Relaxed structures from a DFT study of interstitial Fe at the Frank partial of interstitial type in Si (Fd-3m)

They can include metastable forms and reference structures, such as a clean host or a free molecule. Learned potentials proposed many of the starting structures, and made any amorphous part.

The defect in the dipole's cell (FeSi624, charge +2, net moment 2.2 μB), relaxed in r2SCAN:
625
Lattice="20.0514 -20.3168 -0.0005 20.2121 20.3168 -0.0013 0 0 15.3992" pbc="T T T"
Si 25.361 -12.396 0.022
Si 18.65 -9.758 0.017
Si 14.129 -9.149 0.001
Si 20.898 -9.014 0.038
Si 14.14 -6.761 0.041
Si 25.569 6.792 0.033
Si 18.802 9.017 0.037
Si 25.586 9.186 -0.002
Si 21.051 9.767 0.015
Si 14.339 12.393 0.019
Si 25.373 -10.053 0.058
Si 27.659 -9.53 0.101
Si 27.653 -7.148 0.114
Si 20.917 -6.665 0.078
Si 29.923 -6.587 0.121
Si 23.195 -5.986 0.098
Si 16.373 -5.894 0.066
Si 29.947 -4.197 0.147
Si 23.226 -3.614 0.136
Si 16.383 -3.516 0.117
Si 11.801 -2.811 0.119
Si 18.66 -2.738 0.127
Si 21.038 2.747 0.125
Si 27.977 2.942 0.13
Si 23.317 3.529 0.112
Si 16.456 3.602 0.139
Si 23.336 5.911 0.064
Si 16.5 5.977 0.099
Si 9.779 6.557 0.131
Si 18.779 6.666 0.077
Si 12.046 7.135 0.118
Si 12.041 9.517 0.1
Si 14.327 10.049 0.057
Si 25.51 -2.922 0.157
Si 18.707 -0.367 0.19
Si 20.98 0.375 0.188
Si 14.169 2.893 0.167
Si 9.761 4.159 0.178
Si 25.444 -0.508 0.266
Si 14.177 0.473 0.278
Si 11.916 -0.295 0.425
Si 27.691 0.173 0.436
Si 8.3 -1.34 1.47
Si 31.278 1.37 1.473
Si 6.012 -1.136 1.595
Si 33.607 1.165 1.628
Si 35.83 -1.933 1.739
Si 33.711 -1.103 1.653
Si 5.954 1.126 1.659
Si 3.844 1.957 1.739
Si 37.807 1.983 1.733
Si 22.086 18.347 1.731
Si 19.938 19.159 1.749
Si 19.743 -19.147 1.752
Si 17.565 -15.992 1.835
Si 6.385 -4.766 1.838
Si 8.504 -3.635 1.838
Si 31.228 3.708 1.819
Si 33.347 4.814 1.833
Si 22.131 16.005 1.833
Si 24.12 -16.06 1.871
Si 19.761 -15.202 1.855
Si 26.444 -13.252 1.946
Si 13.098 -13.178 1.865
Si 19.756 -12.871 1.897
Si 15.28 -12.218 1.886
Si 21.991 -12.146 1.92
Si 15.281 -9.862 1.924
Si 10.817 -9.559 1.889
Si 17.508 -9.013 1.946
Si 10.859 -7.182 1.886
Si 33.331 -4.741 1.896
Si 35.622 -4.24 1.867
Si 6.366 4.738 1.901
Si 28.862 7.244 1.881
Si 22.199 9.028 1.943
Si 28.892 9.618 1.888
Si 24.426 9.887 1.921
Si 17.708 12.151 1.918
Si 24.434 12.245 1.884
Si 19.943 12.88 1.895
Si 13.256 13.249 1.944
Si 26.615 13.224 1.863
Si 19.936 15.212 1.851
Si 28.742 -10.445 2.03
Si 22.009 -9.812 1.961
Si 24.285 -9.191 1.986
Si 31.005 -7.505 2.038
Si 24.301 -6.83 2.02
Si 17.521 -6.653 1.988
Si 26.584 -6.222 2.044
Si 12.982 -6.025 1.97
Si 19.782 -5.883 2.007
Si 12.969 -3.591 2.035
Si 19.809 -3.52 2.048
Si 15.229 -2.735 2.049
Si 24.472 2.742 2.04
Si 19.887 3.527 2.047
Si 26.717 3.65 2.017
Si 19.921 5.89 2.005
Si 26.74 6.09 1.966
Si 13.112 6.203 2.047
Si 22.183 6.666 1.984
Si 15.393 6.823 2.021
Si 8.698 7.491 2.041
Si 15.414 9.186 1.985
Si 17.689 9.815 1.959
Si 10.96 10.433 2.029
Si 26.605 -3.817 2.078
Si 28.906 -3.26 2.116
Si 22.096 -2.794 2.066
Si 22.111 -0.416 2.123
Si 17.57 0.421 2.123
Fe 28.73 1.514 2.05
Si 17.599 2.796 2.066
Si 10.795 3.153 2.137
Si 13.075 3.797 2.083
Si 15.304 -0.34 2.176
Si 24.374 0.345 2.174
Si 10.879 0.717 2.424
Si 28.833 -0.884 2.545
Si 8.827 -0.071 3.333
Si 30.858 0.073 3.382
Si 5.035 -1.926 3.542
Si 32.546 -1.598 3.582
Si 2.879 -1.159 3.646
Si 36.793 1.173 3.642
Si 7.155 1.595 3.578
Si 34.634 1.951 3.554
Si 20.757 -18.341 3.68
Si 36.838 -1.141 3.661
Si 2.843 1.155 3.664
Si 18.926 18.352 3.677
Si 20.834 -15.999 3.775
Si 23.052 -15.262 3.799
Si 16.479 -15.222 3.768
Si 16.438 -12.9 3.809
Si 23.08 -12.948 3.842
Si 18.65 -12.097 3.827
Si 11.968 -10.207 3.816
Si 9.71 -6.535 3.802
Si 5.182 -4.216 3.754
Si 9.729 -4.145 3.787
Si 32.252 -3.886 3.819
Si 7.446 3.881 3.823
Si 30.012 4.236 3.77
Si 34.523 4.243 3.757
Si 30.019 6.614 3.798
Si 32.149 7.752 3.795
Si 27.743 10.259 3.816
Si 21.054 12.108 3.823
Si 27.787 12.623 3.794
Si 23.266 12.917 3.805
Si 16.618 12.956 3.838
Si 23.227 15.24 3.763
Si 16.643 15.272 3.793
Si 18.861 16.009 3.771
Si 25.361 -12.395 3.872
Si 25.374 -10.052 3.909
Si 18.651 -9.757 3.868
Si 14.128 -9.151 3.853
Si 20.899 -9.012 3.889
Si 14.139 -6.763 3.892
Si 20.919 -6.663 3.929
Si 23.198 -5.982 3.949
Si 16.373 -5.895 3.917
Si 27.946 2.894 3.93
Si 23.337 5.91 3.911
Si 16.5 5.977 3.949
Si 18.779 6.666 3.927
Si 25.57 6.792 3.891
Si 18.803 9.017 3.887
Si 25.586 9.186 3.851
Si 21.051 9.767 3.865
Si 14.327 10.049 3.908
Si 14.339 12.394 3.871
Si 27.66 -9.528 3.952
Si 27.655 -7.145 3.969
Si 29.925 -6.581 3.983
Si 29.943 -4.188 4.037
Si 23.234 -3.609 3.987
Si 16.383 -3.516 3.967
Si 25.519 -2.909 4.015
Si 11.801 -2.811 3.97
Si 18.66 -2.739 3.978
Si 18.707 -0.367 4.041
Si 20.981 0.375 4.042
Si 21.041 2.747 3.974
Si 14.169 2.893 4.017
Si 23.322 3.529 3.96
Si 16.456 3.602 3.989
Si 9.761 4.159 4.028
Si 9.779 6.557 3.982
Si 12.046 7.135 3.969
Si 12.041 9.517 3.952
Si 25.495 -0.495 4.115
Si 14.176 0.473 4.129
Si 11.915 -0.295 4.275
Si 27.762 0.207 4.289
Si 8.299 -1.339 5.32
Si 31.396 1.364 5.349
Si 6.012 -1.136 5.445
Si 33.737 -1.111 5.513
Si 5.954 1.127 5.509
Si 33.681 1.152 5.466
Si 19.739 -19.147 5.599
Si 35.846 -1.949 5.588
Si 3.844 1.957 5.589
Si 37.803 1.982 5.579
Si 22.085 18.347 5.58
Si 19.937 19.158 5.597
Si 24.12 -16.06 5.721
Si 17.567 -15.993 5.687
Si 19.762 -15.201 5.705
Si 13.091 -13.195 5.719
Si 19.758 -12.87 5.748
Si 15.274 -12.224 5.738
Si 10.814 -9.566 5.74
Si 10.858 -7.188 5.737
Si 6.385 -4.766 5.688
Si 33.333 -4.738 5.75
Si 35.629 -4.25 5.718
Si 8.503 -3.635 5.688
Si 31.195 3.665 5.684
Si 33.315 4.795 5.687
Si 28.85 7.222 5.734
Si 28.892 9.602 5.738
Si 24.433 12.245 5.734
Si 19.943 12.88 5.744
Si 26.614 13.225 5.714
Si 19.936 15.211 5.701
Si 22.131 16.005 5.682
Si 26.444 -13.252 5.797
Si 21.993 -12.144 5.77
Si 15.278 -9.867 5.775
Si 22.012 -9.809 5.811
Si 24.288 -9.185 5.836
Si 17.506 -9.015 5.797
Si 17.52 -6.654 5.838
Si 12.98 -6.027 5.82
Si 6.366 4.738 5.751
Si 26.738 6.038 5.806
Si 22.185 6.665 5.833
Si 22.2 9.027 5.793
Si 15.414 9.186 5.835
Si 17.689 9.815 5.809
Si 24.426 9.887 5.773
Si 17.708 12.151 5.766
Si 13.256 13.251 5.795
Si 28.742 -10.444 5.881
Si 31.005 -7.505 5.894
Si 24.308 -6.822 5.871
Si 26.589 -6.208 5.896
Si 19.782 -5.883 5.857
Si 26.622 -3.8 5.931
Si 12.968 -3.592 5.885
Si 19.811 -3.52 5.898
Si 22.099 -2.794 5.916
Si 15.229 -2.736 5.899
Si 24.478 2.734 5.886
Si 17.6 2.796 5.916
Si 19.889 3.527 5.896
Si 26.744 3.586 5.88
Si 13.075 3.797 5.933
Si 19.922 5.89 5.854
Si 13.112 6.203 5.897
Si 15.393 6.823 5.871
Si 8.699 7.492 5.891
Si 10.961 10.433 5.882
Si 28.902 -3.16 5.985
Si 22.125 -0.418 5.97
Si 15.304 -0.341 6.026
Si 24.393 0.34 6.021
Si 17.57 0.421 5.973
Si 10.795 3.153 5.987
Si 28.827 -0.723 6.301
Si 10.878 0.717 6.274
Si 8.825 -0.07 7.183
Si 30.87 0.081 7.204
Si 5.033 -1.925 7.392
Si 32.539 -1.588 7.433
Si 7.152 1.595 7.429
Si 34.655 1.945 7.411
Si 20.754 -18.341 7.529
Si 2.877 -1.159 7.496
Si 36.842 -1.143 7.513
Si 2.84 1.155 7.514
Si 36.808 1.171 7.501
Si 18.928 18.35 7.528
Si 20.835 -16 7.625
Si 23.052 -15.262 7.649
Si 16.472 -15.224 7.615
Si 5.181 -4.215 7.603
Si 9.728 -4.146 7.636
Si 29.971 4.175 7.633
Si 34.515 4.236 7.603
Si 29.996 6.567 7.65
Si 32.129 7.729 7.645
Si 27.787 12.618 7.643
Si 23.226 15.239 7.613
Si 16.646 15.267 7.646
Si 18.863 16.008 7.622
Si 16.438 -12.902 7.659
Si 23.081 -12.948 7.692
Si 25.362 -12.394 7.722
Si 18.65 -12.096 7.676
Si 11.96 -10.224 7.666
Si 18.652 -9.756 7.718
Si 14.121 -9.16 7.703
Si 20.901 -9.01 7.739
Si 14.137 -6.769 7.741
Si 9.709 -6.537 7.651
Si 32.251 -3.876 7.669
Si 7.446 3.88 7.672
Si 25.574 6.776 7.733
Si 18.803 9.017 7.736
Si 25.589 9.174 7.695
Si 21.052 9.766 7.715
Si 27.743 10.253 7.663
Si 21.054 12.107 7.673
Si 14.339 12.394 7.721
Si 23.266 12.917 7.655
Si 16.619 12.953 7.69
Si 25.375 -10.05 7.759
Si 27.661 -9.524 7.801
Si 27.656 -7.141 7.817
Si 20.923 -6.659 7.778
Si 29.922 -6.563 7.829
Si 23.202 -5.974 7.799
Si 16.371 -5.897 7.766
Si 23.243 -3.598 7.838
Si 16.382 -3.518 7.817
Si 11.8 -2.812 7.819
Si 18.66 -2.739 7.827
Si 21.045 2.746 7.822
Si 27.913 2.816 7.821
Si 23.327 3.526 7.81
Si 16.457 3.602 7.839
Si 23.338 5.906 7.76
Si 16.501 5.977 7.798
Si 9.779 6.557 7.831
Si 18.78 6.666 7.776
Si 12.046 7.135 7.819
Si 12.041 9.517 7.802
Si 14.327 10.049 7.758
Si 29.939 -4.164 7.875
Si 25.53 -2.891 7.865
Si 18.711 -0.368 7.889
Si 20.988 0.374 7.888
Si 14.17 2.892 7.866
Si 9.761 4.159 7.877
Si 25.521 -0.47 7.977
Si 14.175 0.472 7.978
Si 11.914 -0.296 8.124
Si 27.78 0.3 8.139
Si 8.298 -1.34 9.169
Si 31.388 1.358 9.187
Si 6.01 -1.136 9.295
Si 33.674 1.149 9.311
Si 35.846 -1.949 9.44
Si 33.738 -1.113 9.361
Si 5.949 1.126 9.36
Si 3.838 1.957 9.441
Si 37.811 1.982 9.437
Si 22.085 18.347 9.431
Si 19.937 19.158 9.449
Si 19.745 -19.147 9.454
Si 17.565 -15.993 9.534
Si 6.384 -4.766 9.537
Si 8.502 -3.635 9.537
Si 31.197 3.658 9.533
Si 33.313 4.791 9.536
Si 22.132 16.005 9.532
Si 24.12 -16.06 9.571
Si 19.76 -15.201 9.554
Si 26.444 -13.252 9.646
Si 13.088 -13.199 9.565
Si 19.759 -12.87 9.597
Si 15.271 -12.226 9.586
Si 21.993 -12.144 9.619
Si 15.277 -9.869 9.624
Si 10.811 -9.569 9.588
Si 17.505 -9.016 9.645
Si 10.858 -7.19 9.585
Si 33.332 -4.736 9.597
Si 35.629 -4.251 9.567
Si 6.366 4.738 9.601
Si 28.844 7.218 9.583
Si 22.201 9.025 9.642
Si 28.891 9.598 9.587
Si 24.429 9.88 9.619
Si 17.709 12.149 9.617
Si 24.435 12.24 9.582
Si 19.943 12.879 9.594
Si 26.613 13.225 9.561
Si 13.256 13.254 9.644
Si 19.938 15.21 9.551
Si 28.742 -10.444 9.729
Si 22.012 -9.809 9.66
Si 24.288 -9.185 9.685
Si 31.003 -7.499 9.737
Si 24.308 -6.822 9.72
Si 17.52 -6.655 9.687
Si 26.589 -6.207 9.744
Si 12.98 -6.029 9.669
Si 19.782 -5.882 9.706
Si 12.968 -3.593 9.734
Si 19.812 -3.519 9.747
Si 15.228 -2.736 9.748
Si 24.476 2.743 9.746
Si 19.894 3.526 9.746
Si 26.734 3.605 9.731
Si 19.923 5.89 9.704
Si 26.729 6.044 9.666
Si 13.113 6.202 9.746
Si 22.187 6.663 9.683
Si 15.394 6.822 9.72
Si 8.699 7.492 9.741
Si 15.415 9.185 9.684
Si 17.69 9.814 9.659
Si 10.96 10.437 9.729
Si 26.624 -3.8 9.779
Si 28.902 -3.157 9.834
Si 22.1 -2.791 9.765
Si 22.124 -0.415 9.821
Si 17.57 0.42 9.82
Si 17.603 2.796 9.765
Si 10.795 3.153 9.836
Si 13.075 3.796 9.782
Si 15.304 -0.341 9.874
Si 24.39 0.347 9.871
Si 28.814 -0.719 10.138
Si 10.879 0.717 10.123
Si 8.826 -0.071 11.032
Si 30.86 0.081 11.045
Si 5.033 -1.926 11.242
Si 32.533 -1.585 11.278
Si 2.877 -1.159 11.347
Si 7.154 1.594 11.277
Si 34.648 1.943 11.258
Si 20.749 -18.342 11.387
Si 36.841 -1.143 11.364
Si 2.837 1.155 11.369
Si 36.802 1.171 11.351
Si 34.518 4.236 11.449
Si 18.927 18.35 11.38
Si 20.834 -16 11.474
Si 23.052 -15.262 11.498
Si 16.474 -15.224 11.464
Si 16.438 -12.902 11.505
Si 23.081 -12.948 11.541
Si 18.65 -12.097 11.524
Si 11.96 -10.223 11.514
Si 9.709 -6.535 11.499
Si 5.181 -4.216 11.453
Si 9.729 -4.145 11.485
Si 32.251 -3.875 11.517
Si 7.446 3.88 11.522
Si 29.972 4.176 11.477
Si 29.996 6.568 11.496
Si 32.129 7.73 11.491
Si 25.587 9.178 11.55
Si 27.742 10.258 11.509
Si 21.054 12.107 11.523
Si 27.786 12.622 11.49
Si 23.266 12.916 11.503
Si 16.619 12.953 11.539
Si 23.227 15.239 11.463
Si 16.646 15.267 11.494
Si 18.863 16.008 11.471
Si 25.361 -12.395 11.571
Si 25.374 -10.051 11.607
Si 18.652 -9.756 11.566
Si 14.121 -9.159 11.551
Si 20.9 -9.01 11.588
Si 14.136 -6.768 11.59
Si 20.922 -6.66 11.627
Si 23.201 -5.975 11.647
Si 16.37 -5.897 11.615
Si 23.337 5.908 11.615
Si 16.501 5.977 11.648
Si 18.781 6.666 11.626
Si 25.571 6.783 11.588
Si 18.803 9.017 11.587
Si 12.042 9.516 11.648
Si 21.052 9.766 11.564
Si 14.327 10.049 11.607
Si 14.339 12.393 11.569
Si 27.661 -9.526 11.65
Si 27.655 -7.144 11.664
Si 29.922 -6.567 11.676
Si 29.94 -4.17 11.717
Si 23.24 -3.6 11.686
Si 16.382 -3.518 11.666
Si 25.526 -2.895 11.711
Si 11.801 -2.811 11.668
Si 18.659 -2.74 11.675
Si 18.706 -0.368 11.737
Si 20.979 0.375 11.734
Si 21.044 2.747 11.677
Si 27.911 2.816 11.664
Si 14.17 2.892 11.716
Si 23.327 3.527 11.667
Si 16.457 3.601 11.687
Si 9.761 4.158 11.727
Si 9.779 6.556 11.681
Si 12.046 7.134 11.667
Si 25.514 -0.474 11.823
Si 14.177 0.472 11.827
Si 11.915 -0.296 11.974
Si 27.77 0.295 11.985
Si 8.3 -1.34 13.018
Si 31.375 1.361 13.032
Si 6.012 -1.136 13.145
Si 33.73 -1.112 13.208
Si 5.954 1.126 13.209
Si 33.662 1.152 13.159
Si 19.73 -19.147 13.311
Si 35.84 -1.948 13.289
Si 3.844 1.957 13.289
Si 37.79 1.981 13.295
Si 22.085 18.347 13.282
Si 19.936 19.158 13.301
Si 24.119 -16.06 13.42
Si 17.567 -15.993 13.382
Si 19.762 -15.203 13.402
Si 13.094 -13.192 13.409
Si 19.757 -12.871 13.446
Si 15.276 -12.223 13.433
Si 10.813 -9.563 13.436
Si 10.858 -7.186 13.434
Si 6.385 -4.766 13.387
Si 33.335 -4.739 13.442
Si 35.629 -4.25 13.415
Si 8.503 -3.635 13.387
Si 31.204 3.669 13.375
Si 33.32 4.798 13.381
Si 28.846 7.231 13.426
Si 28.889 9.608 13.432
Si 24.433 12.245 13.433
Si 19.943 12.879 13.444
Si 26.614 13.225 13.411
Si 19.936 15.211 13.402
Si 22.131 16.005 13.382
Si 26.444 -13.253 13.495
Si 21.992 -12.145 13.469
Si 15.279 -9.867 13.472
Si 22.011 -9.81 13.51
Si 24.287 -9.188 13.534
Si 17.506 -9.015 13.494
Si 17.519 -6.655 13.536
Si 12.98 -6.027 13.518
Si 6.365 4.738 13.45
Si 26.734 6.047 13.519
Si 22.184 6.666 13.534
Si 22.199 9.028 13.493
Si 15.414 9.185 13.534
Si 17.69 9.815 13.509
Si 24.426 9.888 13.469
Si 17.708 12.151 13.468
Si 13.256 13.251 13.493
Si 28.742 -10.446 13.578
Si 31.005 -7.508 13.581
Si 24.305 -6.825 13.568
Si 26.586 -6.214 13.592
Si 19.781 -5.884 13.555
Si 26.618 -3.808 13.623
Si 12.968 -3.592 13.583
Si 19.809 -3.521 13.596
Si 22.095 -2.794 13.612
Si 15.229 -2.735 13.598
Si 24.478 2.737 13.604
Si 17.599 2.796 13.615
Si 19.887 3.527 13.595
Si 26.745 3.599 13.577
Si 13.075 3.797 13.631
Si 19.921 5.89 13.555
Si 13.112 6.203 13.596
Si 15.394 6.822 13.57
Si 8.698 7.491 13.59
Si 10.961 10.431 13.576
Si 28.899 -3.175 13.674
Si 22.109 -0.417 13.666
Si 15.304 -0.341 13.725
Si 24.369 0.341 13.708
Si 17.57 0.421 13.671
Si 10.795 3.153 13.686
Si 28.804 -0.741 13.988
Si 10.879 0.717 13.973
Si 8.827 -0.071 14.882
Si 30.848 0.065 14.881
Si 5.035 -1.926 15.092
Si 32.525 -1.594 15.124
Si 7.156 1.594 15.127
Si 34.609 1.947 15.12
Si 20.757 -18.342 15.231
Si 2.879 -1.159 15.196
Si 36.836 -1.142 15.213
Si 2.843 1.155 15.214
Si 36.774 1.172 15.215
Si 18.924 18.352 15.23
Si 20.833 -16 15.324
Si 23.051 -15.263 15.348
Si 16.481 -15.223 15.311
Si 9.711 -6.535 15.349
Si 5.182 -4.216 15.303
Si 9.729 -4.145 15.335
Si 34.524 4.243 15.294
Si 30.021 4.269 15.319
Si 30.025 6.634 15.339
Si 32.155 7.761 15.338
Si 27.788 12.623 15.341
Si 23.227 15.24 15.313
Si 16.643 15.272 15.346
Si 18.86 16.009 15.322
Si 16.437 -12.901 15.355
Si 23.08 -12.949 15.391
Si 18.649 -12.098 15.374
Si 11.97 -10.201 15.363
Si 32.255 -3.885 15.365
Si 7.446 3.88 15.372
Si 27.744 10.259 15.36
Si 21.054 12.108 15.373
Si 23.266 12.918 15.354
Si 16.618 12.956 15.391
